Relaxed point defects in MgB9N (R-3m)

Each is one defect in a periodic cell, named by the atoms that it adds and removes. Nearby atoms may have rearranged, and its site needn't be the most stable one. Unless it was free, the lattice is the bulk crystal's, which may come from another functional.

One interstitial Ag atom (AgB72Mg8N8, charge +3), loosely relaxed in r2SCAN:
89
Lattice="-5.4778 -3.1626 6.6623 0 6.3252 6.6623 -5.4778 3.1626 -6.6623" pbc="T T T"
B -6.354 2.667 -5.307
B -4.592 2.682 -5.321
B -5.472 4.219 -5.323
B -7.325 2.013 -4.056
B -3.609 2.139 -4.074
B -5.439 5.339 -4.071
Mg -5.423 3.173 -2.722
N -5.48 3.174 -0.645
B -5.476 1.693 -0.344
B -6.76 3.902 -0.325
B -4.206 3.914 -0.338
B -9.499 0.859 0.298
B -6.932 0.857 0.29
B -4.024 0.867 0.28
B -1.446 0.871 0.267
B -8.213 3.063 0.282
B -2.741 3.094 0.274
B -6.762 5.605 0.305
B -4.21 5.635 0.303
B -5.475 7.825 0.319
N -2.735 1.613 0.541
N -8.207 1.595 0.592
N -5.489 6.348 0.645
B -6.371 -0.484 1.331
B -5.485 1.052 1.34
B -9.114 4.232 1.322
B -7.345 4.245 1.331
B -3.655 4.273 1.331
B -1.833 4.267 1.331
B -2.74 5.806 1.348
B -4.59 -0.484 1.357
B -8.215 5.754 1.355
Mg -2.545 0.951 2.408
B -4.779 3.735 2.489
B -3.612 -1.12 2.612
B -7.346 -1.013 2.576
B -5.556 2.163 2.594
B -10.052 3.677 2.589
B -6.462 3.671 2.623
B -0.805 3.718 2.568
B -8.219 6.865 2.609
B -2.736 6.982 2.567
Mg -8.239 1.58 2.685
Mg -5.448 6.325 2.729
Ag -2.864 3.214 3.337
Mg -5.459 0.022 3.911
B -8.219 -0.5 4.029
B -10.045 2.684 4.049
B -6.455 2.685 4.033
Mg -8.248 4.778 3.95
B -7.333 7.381 4.049
B -3.603 7.487 4.034
B -2.733 -0.62 4.073
B -4.776 2.587 4.117
B -0.797 2.641 4.071
B -5.568 4.179 4.054
Mg -2.539 5.443 4.266
B -8.219 0.602 5.292
B -2.74 0.563 5.285
B -9.113 2.127 5.316
B -7.35 2.119 5.314
B -3.657 2.086 5.303
B -1.818 2.088 5.307
B -5.485 5.307 5.289
B -6.347 6.837 5.287
B -4.581 6.85 5.284
N -5.488 0.014 5.993
N -8.218 4.768 6.027
N -2.741 4.746 6.116
B -5.475 -1.461 6.323
B -4.212 0.723 6.343
B -6.767 0.761 6.318
B -9.5 5.503 6.339
B -6.936 5.498 6.342
B -8.223 3.298 6.354
B -2.745 3.269 6.374
B -4.031 5.488 6.362
B -1.444 5.491 6.379
B -6.768 2.458 6.967
B -4.204 2.451 6.974
B -5.476 4.659 6.971
N -5.475 3.186 7.29
Mg -5.427 3.191 9.369
B -5.445 1.023 10.706
B -3.6 4.219 10.719
B -7.317 4.362 10.687
B -6.348 3.699 11.948
B -5.476 2.145 11.962
B -4.59 3.68 11.959

One interstitial Ag atom (AgB72Mg8N8, charge -1), loosely relaxed in r2SCAN:
89
Lattice="-5.4778 -3.1626 6.6623 0 6.3252 6.6623 -5.4778 3.1626 -6.6623" pbc="T T T"
B -6.383 2.637 -5.325
B -4.605 2.602 -5.346
B -5.522 4.193 -5.345
B -3.607 1.953 -4.101
B -7.401 2.05 -4.09
B -5.585 5.378 -4.101
Mg -6.058 2.862 -2.449
N -5.468 3.165 -0.571
B -5.469 1.668 -0.299
B -6.765 3.911 -0.296
B -4.174 3.911 -0.293
B -9.526 0.821 0.278
B -6.929 0.825 0.273
B -4.023 0.83 0.307
B -1.472 0.826 0.301
B -8.226 3.068 0.273
B -2.731 3.065 0.334
B -6.767 5.583 0.308
B -4.184 5.583 0.336
B -5.495 7.793 0.301
N -8.231 1.569 0.538
N -2.748 1.574 0.644
N -5.485 6.314 0.646
B -4.608 -0.527 1.34
B -1.85 4.244 1.347
B -8.233 5.757 1.34
B -2.723 5.758 1.347
B -6.367 -0.523 1.353
B -5.469 1.008 1.361
B -9.111 4.23 1.355
B -7.337 4.243 1.363
B -3.607 4.238 1.368
Mg -7.539 1.977 2.349
B -7.331 -1.117 2.607
B -3.653 -1.061 2.599
B -10.106 3.689 2.607
B -4.585 3.674 2.622
B -0.894 3.717 2.607
B -2.699 6.847 2.607
B -8.218 6.852 2.599
Mg -2.896 1.494 2.721
B -5.325 2.097 2.662
B -6.32 3.827 2.663
Mg -5.62 6.241 2.727
Ag -9.498 0.833 3.263
Mg -5.335 0.088 3.929
Mg -2.788 4.711 3.913
Mg -8.057 4.827 3.93
B -2.855 -0.55 4.005
B -0.899 2.689 4.045
B -7.375 7.293 4.004
B -3.591 7.357 4.045
B -8.126 -0.657 4.103
B -4.562 2.628 4.056
B -6.295 2.688 4.066
B -10.105 2.769 4.102
B -5.478 4.218 4.056
B -8.183 0.537 5.336
B -2.743 0.566 5.287
B -9.099 2.125 5.337
B -7.313 2.098 5.308
B -3.613 2.098 5.314
B -1.857 2.099 5.299
B -5.464 5.305 5.314
B -6.354 6.827 5.285
B -4.584 6.824 5.298
N -5.471 -0.005 6.006
N -8.213 4.745 6.006
N -2.751 4.732 6.004
B -5.49 -1.495 6.318
B -6.75 0.744 6.346
B -4.196 0.741 6.342
B -8.204 3.263 6.347
B -2.749 3.253 6.345
B -9.513 5.473 6.317
B -6.93 5.478 6.341
B -4.032 5.474 6.343
B -1.468 5.473 6.332
B -6.754 2.422 6.978
B -4.189 2.421 6.973
B -5.474 4.643 6.972
N -5.47 3.163 7.31
Mg -5.447 3.175 9.399
B -5.519 1.045 10.704
B -7.324 4.178 10.703
B -3.634 4.222 10.694
B -4.613 3.656 11.946
B -5.496 2.136 11.964
B -6.37 3.652 11.964

One interstitial Ag atom (AgB72Mg8N8, charge +2, atomic moments summing to 0.7 μB), loosely relaxed in r2SCAN:
89
Lattice="-5.4778 -3.1626 6.6623 0 6.3252 6.6623 -5.4778 3.1626 -6.6623" pbc="T T T"
B -6.355 2.669 -5.306
B -4.595 2.682 -5.323
B -5.473 4.216 -5.324
B -7.326 2.014 -4.051
B -3.607 2.14 -4.078
B -5.444 5.339 -4.07
Mg -5.414 3.18 -2.722
N -5.483 3.175 -0.655
B -5.48 1.695 -0.34
B -6.765 3.902 -0.321
B -4.207 3.925 -0.34
B -9.501 0.857 0.297
B -6.935 0.855 0.297
B -4.03 0.868 0.282
B -1.448 0.872 0.27
B -8.221 3.063 0.296
B -2.746 3.1 0.275
B -6.767 5.597 0.314
B -4.208 5.627 0.3
B -5.479 7.823 0.319
N -2.74 1.614 0.547
N -8.216 1.59 0.614
N -5.491 6.347 0.647
B -6.364 -0.481 1.336
B -5.488 1.052 1.34
B -9.11 4.234 1.332
B -7.352 4.24 1.336
B -3.663 4.276 1.321
B -1.834 4.271 1.319
B -2.743 5.806 1.337
B -4.592 -0.483 1.355
B -8.223 5.754 1.352
Mg -2.55 0.959 2.413
B -4.755 3.732 2.518
B -3.611 -1.117 2.611
B -7.344 -1.013 2.579
B -5.542 2.174 2.59
B -10.046 3.674 2.595
B -6.443 3.671 2.612
B -0.796 3.72 2.559
B -8.222 6.868 2.606
B -2.736 6.983 2.56
Mg -8.223 1.604 2.694
Mg -5.447 6.295 2.728
Ag -2.818 3.192 3.328
Mg -5.45 0.06 3.91
Mg -8.226 4.758 3.944
B -8.221 -0.503 4.03
B -10.043 2.686 4.044
B -6.441 2.689 4.034
B -3.608 7.485 4.03
B -2.736 -0.62 4.079
B -4.754 2.605 4.103
B -0.793 2.632 4.076
B -5.542 4.176 4.053
B -7.339 7.378 4.053
Mg -2.558 5.447 4.26
B -8.227 0.604 5.289
B -2.744 0.558 5.299
B -9.109 2.127 5.308
B -7.356 2.123 5.303
B -3.666 2.08 5.317
B -1.83 2.084 5.314
B -5.487 5.307 5.295
B -6.354 6.836 5.295
B -4.588 6.848 5.284
N -5.491 0.014 5.99
N -8.22 4.772 6.014
N -2.742 4.745 6.106
B -5.476 -1.461 6.321
B -4.209 0.73 6.345
B -6.77 0.767 6.313
B -8.224 3.297 6.341
B -9.502 5.503 6.337
B -6.936 5.502 6.341
B -2.746 3.261 6.367
B -4.033 5.492 6.359
B -1.448 5.491 6.378
B -4.206 2.437 6.979
B -6.769 2.458 6.96
B -5.481 4.661 6.974
N -5.48 3.185 7.297
Mg -5.424 3.181 9.364
B -5.451 1.019 10.707
B -3.605 4.22 10.718
B -7.322 4.357 10.686
B -6.354 3.697 11.949
B -5.479 2.145 11.963
B -4.595 3.678 11.959

One interstitial Ag atom (AgB198Mg22N22, charge +1), loosely relaxed in r2SCAN:
243
Lattice="-10.9556 3.1626 -6.6623 2.7389 -11.0692 -6.6623 -2.7389 -1.5813 13.3247" pbc="T T T"
B -8.215 -6.899 -11.955
B -4.61 -8.994 -10.719
B -8.216 -5.75 -10.716
B -9.087 -4.24 -10.715
Mg -8.226 -7.908 -9.425
B -5.474 -8.491 -9.275
B -9.089 -5.249 -9.279
B -7.347 -5.248 -9.274
B -8.218 -3.738 -9.274
B -5.471 -7.356 -8.021
B -6.35 -5.826 -8.036
B -4.584 -5.82 -8.021
B -8.22 -2.587 -8.036
B -9.105 -1.06 -8.019
N -8.221 -7.908 -7.34
N -2.74 -7.905 -7.32
B -2.741 -9.388 -6.983
B -9.516 -7.174 -7.015
B -6.933 -7.176 -6.998
B -4.024 -7.164 -6.984
B -1.457 -7.169 -6.979
B -5.474 -4.647 -7.007
B -9.68 -2.416 -6.997
B -6.76 -2.417 -7.007
B -9.529 -5.501 -6.39
B -6.936 -5.5 -6.398
B -8.23 -3.258 -6.4
B -1.287 -10.225 -6.335
B 1.283 -10.232 -6.323
B -5.478 -8.008 -6.346
B -0.005 -8.004 -6.32
B -4.023 -5.481 -6.346
B -9.672 -0.741 -6.345
N -8.237 -4.756 -6.139
N -5.479 -9.487 -6.004
N 0 -9.486 -5.993
N -2.74 -4.745 -6.004
B -2.742 -10.04 -5.31
B -6.37 -6.84 -5.318
B -4.603 -6.83 -5.314
B -0.895 -6.831 -5.305
B -5.483 -5.29 -5.32
B -9.107 -2.097 -5.316
B -7.321 -2.1 -5.32
B -8.215 -0.57 -5.312
B -10.069 2.642 -5.306
Mg -7.621 -4.377 -4.302
B -2.757 -8.905 -4.06
B -9.085 -7.526 -4.099
B -7.338 -7.436 -4.062
B -3.628 -7.397 -4.054
B -1.887 -7.397 -4.058
B -10.107 -2.64 -4.062
B -8.216 0.564 -4.053
B -9.09 2.071 -4.052
B -8.178 -8.967 -4.048
B -5.405 -4.139 -4.037
B -6.285 -2.604 -4.035
B -4.561 -2.635 -4.043
Mg -5.459 -9.525 -3.923
Mg -0.013 -9.497 -3.895
Mg -2.697 -4.764 -3.916
Mg -10.983 0.033 -3.923
Mg -5.499 0.027 -3.921
Ag -9.54 -5.517 -3.372
Mg -0.001 -6.333 -2.763
Mg -5.483 -6.381 -2.721
Mg -2.706 -1.6 -2.74
Mg -8.271 -1.548 -2.716
B -7.32 -8.47 -2.616
B -9.066 -8.442 -2.6
B -3.624 -8.407 -2.61
B -1.886 -8.41 -2.624
B -8.127 -6.972 -2.556
B -2.75 -6.898 -2.61
B -0.868 -3.657 -2.607
B -10.098 -3.559 -2.558
B -6.296 -3.636 -2.566
B -4.568 -3.644 -2.597
B -10.992 -2.108 -2.616
B -5.442 -2.132 -2.592
B -9.09 1.074 -2.608
B -7.348 1.07 -2.606
B -0.02 -10.518 -1.38
B -0.905 -8.986 -1.38
B 0.863 -8.988 -1.385
B -2.739 -5.76 -1.356
B -1.849 -4.227 -1.352
B -10.07 0.509 -1.351
B -10.064 -8.978 -1.346
B -6.359 -8.99 -1.342
B -4.598 -8.981 -1.349
B -8.179 -5.782 -1.31
B -9.094 -4.196 -1.31
B -7.313 -4.224 -1.328
B -3.612 -4.225 -1.345
B -10.961 -1.012 -1.346
B -5.472 -1.015 -1.336
B -6.365 0.509 -1.346
B -4.599 0.512 -1.343
N -0.003 -6.328 -0.679
N -2.739 -1.577 -0.656
N -5.472 -6.326 -0.645
N -8.212 -1.579 -0.644
N -10.94 -6.315 -0.538
B -0.016 -7.816 -0.352
B -4.028 -10.335 -0.325
B -1.471 -10.336 -0.347
B -10.945 -7.812 -0.274
B -5.48 -7.812 -0.313
B -9.647 -5.571 -0.276
B -6.746 -5.576 -0.294
B -4.19 -5.58 -0.32
B -1.283 -5.582 -0.33
B -8.201 -3.057 -0.294
B -2.734 -3.06 -0.319
B -9.502 -0.843 -0.316
B -6.93 -0.838 -0.311
B -4.021 -0.834 -0.315
B -1.458 -0.837 -0.317
B -10.955 1.68 -0.327
B -0.019 -11.178 0.29
B -9.494 -8.653 0.333
B -6.934 -8.651 0.329
B -4.029 -8.653 0.318
B -1.474 -8.657 0.291
B -2.738 -6.42 0.311
B -6.749 -3.897 0.343
B -4.19 -3.898 0.324
B -1.281 -3.902 0.316
B -10.957 -1.682 0.324
B -5.474 -1.674 0.332
B 0 -1.68 0.32
B -9.5 0.838 0.317
B -6.933 0.841 0.322
B -8.203 -6.418 0.352
B -9.658 -3.898 0.351
N -2.747 -7.906 0.641
N -8.214 -7.906 0.679
N -10.953 -3.162 0.676
N -5.467 -3.154 0.676
N 0.003 -3.162 0.656
B -4.604 -10.006 1.345
B -0.906 -10.01 1.323
B 0.872 -10.044 1.309
B -0.045 -8.455 1.31
B -3.62 -5.251 1.348
B -1.858 -5.243 1.341
B -2.737 -3.717 1.346
B -11.842 -0.511 1.348
B -10.069 -0.517 1.349
B -10.949 1.009 1.343
B -6.368 -10.005 1.352
B -5.479 -8.472 1.355
B -9.082 -5.245 1.383
B -7.315 -5.246 1.379
B -8.2 -3.715 1.378
B -6.361 -0.506 1.358
B -4.591 -0.505 1.356
B -0.885 -0.519 1.356
B -3.647 -10.585 2.599
B -1.919 -10.592 2.564
B -5.469 -7.334 2.609
B -0.102 -7.273 2.564
B -10.084 -5.821 2.615
B -6.332 -5.823 2.621
B -4.595 -5.825 2.609
B -0.896 -5.765 2.613
B -8.209 -2.579 2.62
B -2.743 -2.591 2.604
B -9.086 -1.077 2.607
B -7.344 -1.071 2.613
B -3.612 -1.084 2.604
B -1.871 -1.087 2.606
Mg -2.756 -7.844 2.715
Mg -8.219 -7.901 2.761
Mg -10.948 -3.159 2.759
Mg -5.484 -3.161 2.758
Mg -5.519 -9.467 3.917
Mg -8.203 -4.734 3.891
Mg -2.76 -4.707 3.921
Mg -10.936 -0.03 3.924
Mg -5.475 -0.001 3.902
B -1.917 -11.611 4.036
B -2.805 -10.086 4.037
B -3.612 -2.093 4.048
B -2.748 -0.585 4.041
B -6.333 -6.835 4.056
B -4.593 -6.833 4.055
B -0.887 -6.797 4.062
B -5.463 -5.326 4.058
B -9.086 -2.074 4.055
B -7.344 -2.079 4.057
B -1.871 -2.086 4.053
B -8.214 -0.572 4.057
Mg -0.579 -9.766 4.255
B -0.891 -12.128 5.316
B -2.737 -8.94 5.319
B -3.618 -7.401 5.315
B -1.852 -7.391 5.319
B -5.476 -4.191 5.31
B -6.366 -2.658 5.307
B -4.596 -2.657 5.303
B -10.072 -2.643 5.304
B -0.886 -2.648 5.311
B -8.22 0.554 5.316
N -8.217 -4.745 5.99
N -2.739 -4.745 6.002
N -10.96 -0.002 6.007
N -5.491 -0.009 5.984
B -2.74 -6.224 6.346
B -6.93 -4.006 6.335
B -4.023 -4.004 6.338
B -1.456 -4.002 6.342
B -10.956 -1.483 6.342
B -5.483 -1.488 6.329
B -12.241 0.739 6.346
B -9.676 0.738 6.346
B -1.283 -8.734 6.395
B -4.195 -7.067 6.984
B -1.285 -7.057 6.997
B -5.477 -4.844 6.982
B -9.496 -2.325 6.977
B -6.934 -2.329 6.978
B -4.026 -2.326 6.971
B -1.454 -2.322 6.976
B -8.222 -0.102 6.981
N -8.217 -1.586 7.319
N -2.744 -1.586 7.304
B -1.868 -8.407 8.035
B -2.746 -6.876 8.02
B -6.353 -3.673 8.005
B -4.589 -3.671 8.006
B -5.481 -2.145 7.999
B -2.743 -5.742 9.275
B -3.608 -4.233 9.266
B -1.866 -4.237 9.268
B -5.508 -1.027 9.258
Mg -2.69 -1.597 9.381
B -1.867 -5.233 10.714
B -2.741 -3.727 10.713
B -6.384 -0.524 10.71
B -2.741 -2.596 11.974

One interstitial Al atom (AlB72Mg8N8, charge +2, atomic moments summing to 0.5 μB), loosely relaxed in r2SCAN:
89
Lattice="-5.4778 -3.1626 6.6623 0 6.3252 6.6623 -5.4778 3.1626 -6.6623" pbc="T T T"
B -6.361 2.652 -5.306
B -4.591 2.652 -5.31
B -5.476 4.186 -5.31
B -3.604 2.081 -4.061
B -5.477 5.325 -4.063
B -7.343 2.085 -4.05
Mg -5.458 3.173 -2.875
N -5.482 3.159 -0.738
B -5.472 1.598 -0.429
B -6.829 3.948 -0.43
B -4.14 3.933 -0.394
B -9.5 0.839 0.321
B -6.948 0.825 0.313
B -3.991 0.815 0.289
B -1.449 0.834 0.319
B -2.72 3.049 0.309
B -8.236 3.056 0.312
B -6.767 5.622 0.289
B -4.196 5.605 0.31
B -5.479 7.814 0.319
N -2.738 1.576 0.643
N -5.481 6.327 0.644
N -8.21 1.584 0.663
Al -5.571 3.109 1.087
B -4.572 -0.528 1.338
B -1.857 4.223 1.347
B -8.22 5.792 1.338
B -2.749 5.767 1.347
B -6.358 -0.512 1.36
B -5.444 0.988 1.356
B -9.099 4.236 1.36
B -3.628 4.229 1.359
B -7.344 4.278 1.357
B -7.343 -1.078 2.608
B -3.6 -1.075 2.599
B -10.082 3.667 2.608
B -0.871 3.661 2.597
B -8.208 6.907 2.597
B -2.742 6.902 2.596
Mg -2.744 1.486 2.75
B -4.598 3.67 2.722
Mg -8.24 1.566 2.779
B -5.329 1.976 2.769
B -6.432 3.885 2.772
Mg -5.563 6.364 2.75
Mg -2.633 4.804 3.939
Mg -5.415 -0.144 3.969
B -6.362 2.651 4.045
B -0.879 2.664 4.039
Mg -8.311 4.869 3.969
B -3.609 7.392 4.039
B -8.217 -0.586 4.053
B -2.751 -0.581 4.055
B -4.61 2.63 4.125
B -10.092 2.662 4.051
B -5.504 4.176 4.127
B -7.355 7.395 4.054
B -8.191 0.556 5.295
B -2.78 0.562 5.294
B -9.09 2.113 5.295
B -7.324 2.095 5.303
B -3.639 2.102 5.342
B -1.885 2.121 5.278
B -5.475 5.283 5.342
B -6.379 6.797 5.295
B -4.582 6.793 5.278
N -5.476 0.001 6.031
N -8.214 4.743 6.031
N -2.736 4.744 6.006
B -6.753 0.747 6.338
B -8.207 3.264 6.338
B -2.751 3.273 6.337
B -4.017 5.467 6.336
B -1.455 5.484 6.347
B -5.474 -1.483 6.35
B -4.207 0.746 6.357
B -9.497 5.487 6.35
B -6.934 5.469 6.356
B -6.763 2.42 6.981
B -4.198 2.424 6.998
B -5.476 4.638 6.998
N -5.483 3.158 7.333
Mg -5.489 3.155 9.408
B -5.479 1.006 10.715
B -7.345 4.238 10.713
B -3.614 4.237 10.705
B -5.476 2.138 11.973
B -6.362 3.673 11.973
B -4.592 3.672 11.969

One interstitial Al atom (AlB198Mg22N22, charge +3), loosely relaxed in r2SCAN:
243
Lattice="-10.9556 3.1626 -6.6623 2.7389 -11.0692 -6.6623 -2.7389 -1.5813 13.3247" pbc="T T T"
B -8.214 -6.886 -11.97
B -4.6 -8.991 -10.708
B -8.223 -5.754 -10.718
B -9.094 -4.246 -10.721
Mg -8.243 -7.915 -9.413
B -5.48 -8.495 -9.268
B -9.092 -5.25 -9.271
B -7.353 -5.252 -9.282
B -8.225 -3.74 -9.283
B -5.48 -7.371 -8.014
B -6.38 -5.852 -8.039
B -4.579 -5.853 -8.04
B -8.259 -2.599 -8.04
B -9.122 -1.058 -8.015
N -8.219 -7.91 -7.322
N -2.738 -7.909 -7.316
B -5.478 -4.721 -7.098
B -6.828 -2.384 -7.098
B -2.736 -9.391 -6.974
B -9.503 -7.168 -6.981
B -6.939 -7.182 -6.989
B -4.019 -7.182 -6.987
B -1.451 -7.169 -6.981
B -9.69 -2.417 -6.986
B -6.958 -5.502 -6.361
B -3.998 -5.502 -6.362
B -8.244 -3.274 -6.361
B -1.281 -10.226 -6.329
B 1.285 -10.228 -6.333
B -5.479 -8.007 -6.333
B 0.001 -8.007 -6.337
B -9.51 -5.492 -6.345
B -9.673 -0.739 -6.333
N -5.479 -9.48 -5.988
N 0.003 -9.486 -5.994
N -8.217 -4.743 -6.008
N -2.739 -4.744 -6.011
Al -5.476 -3.162 -5.636
B -2.737 -10.038 -5.301
B -10.07 -6.838 -5.306
B -6.373 -6.827 -5.313
B -4.584 -6.827 -5.312
B -0.885 -6.834 -5.308
B -5.478 -5.304 -5.315
B -9.098 -2.103 -5.312
B -7.332 -2.091 -5.315
B -8.204 -0.554 -5.314
B -10.063 2.651 -5.308
B -8.216 -8.904 -4.053
B -2.74 -8.901 -4.053
B -7.351 -7.395 -4.052
B -10.076 -2.668 -4.05
B -8.208 0.572 -4.052
B -9.083 2.079 -4.053
B -9.09 -7.396 -4.042
B -3.607 -7.392 -4.049
B -1.868 -7.395 -4.047
Mg -5.467 -9.562 -3.912
Mg 0.002 -9.501 -3.915
Mg -8.381 -4.836 -3.901
Mg -2.581 -4.836 -3.903
B -5.477 -4.218 -3.914
B -6.392 -2.633 -3.914
B -4.561 -2.633 -3.915
Mg -11.024 0.036 -3.913
Mg -5.477 0.181 -3.904
Mg -5.477 -6.545 -2.666
Mg 0.021 -6.373 -2.738
Mg -8.412 -1.469 -2.666
Mg -2.546 -1.47 -2.663
B -9.082 -8.41 -2.6
B -7.339 -8.406 -2.61
B -3.612 -8.403 -2.607
B -1.87 -8.409 -2.606
B -8.219 -6.903 -2.593
B -2.734 -6.901 -2.592
B -10.087 -3.667 -2.593
B -0.872 -3.665 -2.595
B -10.948 -2.155 -2.607
B -9.089 1.068 -2.61
B -7.345 1.077 -2.596
B -6.361 -3.672 -2.536
B -4.592 -3.672 -2.535
B -5.476 -2.141 -2.535
B 0.882 -8.978 -1.35
B 0 -10.51 -1.347
B -10.073 -8.979 -1.349
B -6.361 -8.972 -1.346
B -4.591 -8.971 -1.346
B -0.888 -8.976 -1.348
B -8.217 -5.768 -1.339
B -2.738 -5.767 -1.336
B -9.103 -4.233 -1.339
B -7.339 -4.238 -1.319
B -3.615 -4.237 -1.315
B -1.852 -4.231 -1.336
B -10.949 -1.023 -1.344
B -5.479 -1.012 -1.315
B -10.066 0.51 -1.344
B -6.365 0.512 -1.337
B -4.591 0.512 -1.337
N -10.957 -6.326 -0.651
N -0.003 -6.326 -0.653
N -5.477 -6.325 -0.626
N -8.216 -1.581 -0.626
N -2.74 -1.582 -0.624
B -4.019 -10.324 -0.321
B -1.452 -10.325 -0.317
B -10.957 -7.808 -0.315
B -5.476 -7.809 -0.299
B -0.003 -7.809 -0.317
B -9.675 -5.586 -0.315
B -6.762 -5.585 -0.304
B -4.191 -5.586 -0.298
B -1.286 -5.584 -0.311
B -8.218 -3.063 -0.304
B -2.735 -3.064 -0.297
B -9.5 -0.836 -0.297
B -6.935 -0.836 -0.298
B -4.022 -0.838 -0.298
B -1.454 -0.841 -0.297
B -10.957 1.678 -0.317
B -0.002 -11.168 0.325
B -9.501 -8.647 0.321
B -6.934 -8.649 0.326
B -4.018 -8.649 0.329
B -1.456 -8.647 0.328
B -8.219 -6.427 0.327
B -2.736 -6.427 0.335
B -9.676 -3.905 0.328
B -6.762 -3.904 0.34
B -4.189 -3.905 0.345
B -1.279 -3.907 0.334
B -10.955 -1.679 0.328
B -5.479 -1.675 0.345
B 0.005 -1.68 0.33
B -9.503 0.847 0.331
B -6.931 0.846 0.334
N -8.216 -7.908 0.658
N -2.737 -7.908 0.67
N -10.957 -3.161 0.661
N -5.477 -3.162 0.671
N 0.008 -3.165 0.673
B -6.363 -10.003 1.355
B -4.59 -10.004 1.354
B -0.885 -10 1.356
B -5.476 -8.475 1.36
B 0.001 -8.467 1.357
B -9.107 -5.258 1.354
B -7.334 -5.258 1.358
B -3.615 -5.257 1.368
B -1.846 -5.259 1.362
B -8.221 -3.722 1.358
B -2.731 -3.725 1.37
B -11.845 -0.51 1.356
B -10.076 -0.503 1.363
B -6.362 -0.501 1.368
B -4.593 -0.504 1.369
B -0.877 -0.51 1.362
B -10.961 1.028 1.356
B -3.612 -10.571 2.614
B -1.871 -10.572 2.606
B -5.472 -7.336 2.607
B 0.005 -7.336 2.619
B -10.094 -5.827 2.603
B -6.342 -5.831 2.605
B -4.6 -5.83 2.611
B -0.86 -5.825 2.611
B -8.221 -2.577 2.606
B -2.734 -2.585 2.62
B -9.092 -1.071 2.613
B -7.348 -1.071 2.613
B -3.604 -1.073 2.618
B -1.865 -1.076 2.614
Mg -8.228 -7.942 2.729
Mg -10.983 -3.145 2.731
Mg -5.434 -3.141 2.742
Mg -2.732 -7.894 2.752
Mg -8.215 -4.744 3.727
Mg -0.054 -9.502 3.937
Mg -5.45 -9.446 3.925
Mg -2.719 -4.758 3.907
Mg -10.963 0.019 3.909
Mg -5.456 0.024 3.909
B -6.345 -6.836 4.043
B -5.471 -5.325 4.043
B -9.092 -2.079 4.046
B -7.345 -2.079 4.043
B -1.867 -11.579 4.054
B -2.734 -10.066 4.055
B -4.605 -6.833 4.055
B -0.868 -6.825 4.059
B -3.596 -2.076 4.061
B -1.863 -2.078 4.064
B -8.218 -0.576 4.062
B -2.732 -0.571 4.06
B -0.888 -12.142 5.318
B -2.736 -8.932 5.313
B -3.622 -7.399 5.31
B -1.852 -7.396 5.312
B -5.438 -4.181 5.284
B -0.881 -2.652 5.315
B -10.097 -2.62 5.285
B -6.338 -2.62 5.284
B -4.574 -2.642 5.309
B -8.216 0.564 5.311
N -8.217 -4.744 5.864
N -2.734 -4.744 5.999
N -10.958 0.004 6
N -5.475 0.003 6.002
B -6.867 -3.966 6.226
B -1.284 -8.747 6.347
B -2.735 -6.228 6.339
B -4.004 -3.999 6.333
B -1.45 -4.003 6.345
B -10.967 -1.469 6.335
B -5.465 -1.469 6.334
B -12.242 0.743 6.343
B -9.673 0.745 6.341
B -4.183 -7.072 6.978
B -1.283 -7.065 6.984
B -5.45 -4.856 6.962
B -9.502 -2.293 6.962
B -6.929 -2.293 6.962
B -4.02 -2.321 6.988
B -1.457 -2.326 6.986
B -8.216 -0.088 6.977
N -8.215 -1.582 7.312
N -2.743 -1.583 7.328
B -1.856 -8.416 8.016
B -2.739 -6.882 8.016
B -6.359 -3.671 8.009
B -4.594 -3.686 8.009
B -5.488 -2.136 8.01
B -2.745 -5.752 9.278
B -3.618 -4.247 9.272
B -1.877 -4.237 9.27
B -5.485 -1.009 9.274
Mg -2.678 -1.544 9.407
B -1.878 -5.237 10.717
B -2.749 -3.731 10.714
B -6.346 -0.499 10.732
B -2.744 -2.606 11.98
